Relaxed structures: In0.3125Ga0.6875As/Al0.4375Ga0.5625As0.75Sb0.25 on GaAs(001)

Each layer is strained to the substrate's lattice, and an alloy is one quasirandom cell.

A superlattice of the two layers (Al10As42Ga29In9Sb6), relaxed in r2SCAN:
96
Lattice="7.9917 0 0 0 7.9917 0 0 0 35.4378" pbc="T T T"
In 0.036 4.027 0.709
Ga 3.963 3.952 0.825
In 0.007 7.951 0.756
In 3.995 0.058 0.887
As 5.933 4.072 2.24
As 2.057 3.975 2.368
As 6.038 7.906 2.405
As 1.963 0.008 2.472
In 6.017 2.038 3.836
Ga 5.985 5.947 3.786
Ga 2.009 5.968 3.819
Ga 1.989 2.012 3.857
As 4.019 5.979 5.224
As 7.972 5.965 5.22
As 3.918 1.997 5.337
As 0.09 2.01 5.375
Ga 4.003 4.022 6.683
Ga 7.989 4.034 6.712
Ga 7.986 7.942 6.7
Ga 4.004 7.951 6.675
As 5.986 3.996 8.124
As 2.009 4.094 8.055
As 2.017 7.886 8.071
As 5.973 7.989 8.141
Ga 2.022 5.974 9.548
In 2.023 2.009 9.566
Ga 5.971 2.013 9.572
Ga 5.976 5.979 9.561
As 0.021 5.985 10.905
As 7.899 1.999 11.029
As 3.98 5.907 10.996
As 4.088 2.1 11.125
In 0.011 4.035 12.604
Ga 3.999 4.05 12.591
In 0.032 7.947 12.584
In 3.978 7.957 12.576
As 5.899 4.125 14.1
As 5.996 7.871 14.142
As 2.101 4.003 14.161
As 2.011 0.003 14.256
Ga 2.038 2.021 15.627
In 5.962 1.998 15.57
Ga 2.022 5.98 15.633
Ga 5.978 6.006 15.635
As 7.985 5.992 17.034
As 0.075 2.003 17.064
As 4.01 6.011 17.079
As 3.928 1.985 17.162
Al 7.921 3.993 18.434
Ga 0.015 0.007 18.476
Al 4.079 4.02 18.486
Ga 3.98 7.969 18.56
As 6.022 0.011 19.927
As 6.021 3.984 19.946
As 1.966 0.006 19.966
Sb 1.981 4.009 19.992
Ga 6.079 6.002 21.342
Ga 5.999 1.989 21.394
Al 1.991 1.901 21.493
Ga 1.888 6.1 21.465
As 4.016 1.979 22.856
As 7.968 1.989 22.856
Sb 4.014 6.013 22.903
As 7.95 6.012 22.917
Ga 7.96 0.036 24.311
Al 7.978 3.968 24.297
Ga 4.018 0.112 24.395
Ga 4.001 3.886 24.373
As 1.974 0.064 25.746
As 6.011 0.065 25.767
As 1.97 3.93 25.752
As 6.013 3.942 25.77
Al 1.99 5.998 27.053
Ga 5.997 6.018 27.074
Al 1.978 1.992 27.273
Al 6.006 1.983 27.261
As 4.007 1.972 28.673
As 7.973 1.965 28.692
Sb 4 6.005 28.684
Sb 7.983 6.016 28.709
Ga 4 0.088 30.241
Al 4.105 3.878 30.165
Al 7.883 3.867 30.165
Ga 7.983 0.108 30.274
As 2.01 0.097 31.681
As 5.978 0.059 31.698
Sb 1.994 3.938 31.657
As 5.998 3.932 31.685
Ga 6.038 5.988 33.033
Ga 1.934 6.094 33.051
Ga 5.969 2.003 33.207
Al 2.028 1.931 33.291
As 7.989 6.015 34.476
As 7.979 1.971 34.586
Sb 3.977 5.944 34.611
As 4.013 2.068 34.709
